Relaxed crystal structures

Ni2GaO2(BO3) (Pbam), relaxed in r2SCAN+U:
{"group": "Pbam", "cell": {"a": 9.127, "b": 12.118, "c": 3.054}, "sites": [["Ni", "2a", 0, 0, 0], ["Ni", "2d", 0, 0.5, 0.5], ["Ga", "4g", -0.002, 0.28, 0], ["Ni", "4h", 0.2403, 0.8831, 0.5], ["B", "4h", 0.2205, 0.1372, 0.5], ["O", "4g", 0.1012, 0.8503, 0], ["O", "4g", 0.1033, 0.4141, 0], ["O", "4h", 0.1273, 0.644, 0.5], ["O", "4h", 0.1501, 0.0388, 0.5], ["O", "4h", 0.1419, 0.2353, 0.5]]}

Ni2VO2(BO3) (P21212), relaxed in r2SCAN+U:
{"group": "P2_12_12", "cell": {"a": 9.176, "b": 12.282, "c": 3.023}, "sites": [["Ni", "2a", 0, 0, 0.0021], ["Ni", "2b", 0, 0.5, 0.5111], ["Ni", "4c", 0.2404, 0.387, 0.0015], ["V", "4c", 0.0051, 0.219, 0.5072], ["B", "4c", 0.2184, 0.6388, 0.0117], ["O", "4c", 0.1015, 0.3532, 0.4928], ["O", "4c", 0.1067, 0.9193, 0.4991], ["O", "4c", 0.1301, 0.1461, 0.9908], ["O", "4c", 0.1408, 0.7357, 0.0164], ["O", "4c", 0.1492, 0.5414, 0.0068]]}

Ni5HfO4(BO3)2 (Pbam), relaxed in r2SCAN+U:
{"group": "Pbam", "cell": {"a": 9.179, "b": 12.516, "c": 3.095}, "sites": [["Hf", "2a", 0, 0, 0], ["Ni", "2d", 0, 0.5, 0.5], ["Ni", "4g", -0.0033, 0.2858, 0], ["Ni", "4h", 0.2513, 0.8818, 0.5], ["B", "4h", 0.2251, 0.1483, 0.5], ["O", "4g", 0.1016, 0.858, 0], ["O", "4g", 0.1107, 0.4221, 0], ["O", "4h", 0.1287, 0.6422, 0.5], ["O", "4h", 0.1428, 0.049, 0.5], ["O", "4h", 0.1454, 0.2388, 0.5]]}
